Relaxed structures: Pt2Ga3 with Au on 2 of 8 Pt sites and Al on 6 of 12 Ga sites

The cell and atoms relaxed within their starting symmetry. The learned potential PET-MAD chose the sites of any additives.

The crystal (Al3AuGa3Pt3), relaxed in r2SCAN:
{"group": "Pm", "cell": {"a": 5.188, "b": 4.277, "c": 7.427, "beta": 90.28}, "sites": [["Al", "1a", 0.9785, 0, 0.9955], ["Al", "1b", 0.6493, 0.5, 0.8306], ["Al", "1b", 0.973, 0.5, 0.5042], ["Au", "1a", 0.1748, 0, 0.3367], ["Ga", "1a", 0.3563, 0, 0.6839], ["Ga", "1a", 0.6566, 0, 0.3334], ["Ga", "1b", 0.3633, 0.5, 0.1522], ["Pt", "1a", 0.8374, 0, 0.6676], ["Pt", "1b", 0.1636, 0.5, 0.8317], ["Pt", "1b", 0.8471, 0.5, 0.1643]]}
